Relaxed surfaces of Sc2Pd2Se3 (R-3m)

Miller indices refer to the conventional cell with roughly a = 4.0 Å, c = 27.5 Å. A slab's termination, or an adsorbate's site, needn't be the most stable one. Unless it was free, the lattice is the bulk crystal's, which may come from another functional.

A (01-18) slab (10 Pd, 10 Sc and 15 Se atoms), relaxed in r2SCAN:
35
Lattice="4.0557 0 0 0 13.4681 0 0 0 25.7556" pbc="T T F"
Se 0 5.039 7.118
Se 0 12.172 7.541
Pd 2.028 3.777 7.813
Sc 2.028 6.577 7.952
Se 0 8.465 7.976
Sc 2.028 10.594 8.257
Pd 2.028 13.135 8.88
Se 2.028 2.341 9.765
Sc 0 4.077 9.874
Pd 0 0.994 10.207
Pd 0 11.606 10.214
Se 2.028 6.112 10.515
Sc 0 8.323 10.781
Se 2.028 10.01 10.818
Sc 2.028 1.651 12.38
Se 0 13.4 12.469
Pd 2.028 11.914 12.629
Se 0 3.698 12.878
Pd 2.028 8.949 13.126
Se 0 7.463 13.287
Sc 2.028 5.745 13.376
Se 2.028 10.853 14.938
Sc 0 12.54 14.974
Se 2.028 1.283 15.241
Pd 0 6.402 15.549
Pd 0 9.258 15.542
Sc 0 3.318 15.882
Se 2.028 5.054 15.991
Pd 2.028 7.729 16.876
Sc 2.028 10.269 17.499
Sc 2.028 0.818 17.804
Se 0 12.399 17.78
Pd 2.028 3.619 17.942
Se 0 8.692 18.215
Se 0 2.356 18.638

A (01-15) slab (8 Pd, 8 Sc and 12 Se atoms), relaxed in r2SCAN with the first 12 atoms held:
28
Lattice="4.0557 0 0 2.0278 11.3107 0 0 0 25.8317" pbc="T T F"
Se 4.056 0.114 10.945
Sc 4.056 9.779 11.317
Se 2.028 7.675 11.413
Sc 4.056 5.571 11.509
Se 2.028 3.925 11.882
Pd 4.056 2.472 12.371
Pd 2.028 11.06 13.461
Se 4.056 9.607 13.95
Sc 2.028 7.961 14.323
Se 4.056 5.857 14.419
Sc 2.028 3.754 14.514
Se 4.056 2.108 14.887
Se 2.028 1.643 7.407
Sc 4.056 0.211 8.348
Se 4.056 9.319 8.488
Pd 4.056 2.849 8.552
Se 4.056 5.729 8.625
Sc 2.028 7.424 8.846
Pd 2.028 4.502 9.487
Pd 2.028 1.638 10.148
Pd 2.028 0.584 15.684
Pd 4.056 9.03 16.345
Sc 4.056 6.108 16.985
Se 2.028 7.803 17.206
Se 2.028 4.213 17.344
Pd 2.028 10.683 17.279
Sc 4.056 2.011 17.484
Se 2.028 0.579 18.425

A (0001) slab (4 Pd, 4 Sc and 6 Se atoms), relaxed in r2SCAN:
14
Lattice="4.0557 0 0 -2.0278 3.5123 0 0 0 32.49" pbc="T T F"
Pd 0 0 7.815
Se 2.028 1.171 8.343
Sc 0 2.342 9.658
Se 0 0 11.411
Sc 2.028 1.171 13.155
Se 0 2.342 14.372
Pd 0 0 15.362
Pd 0 2.342 17.128
Se 0 0 18.118
Sc 2.028 1.171 19.335
Se 0 2.342 21.079
Sc 0 0 22.832
Se 2.028 1.171 24.147
Pd 0 2.342 24.675
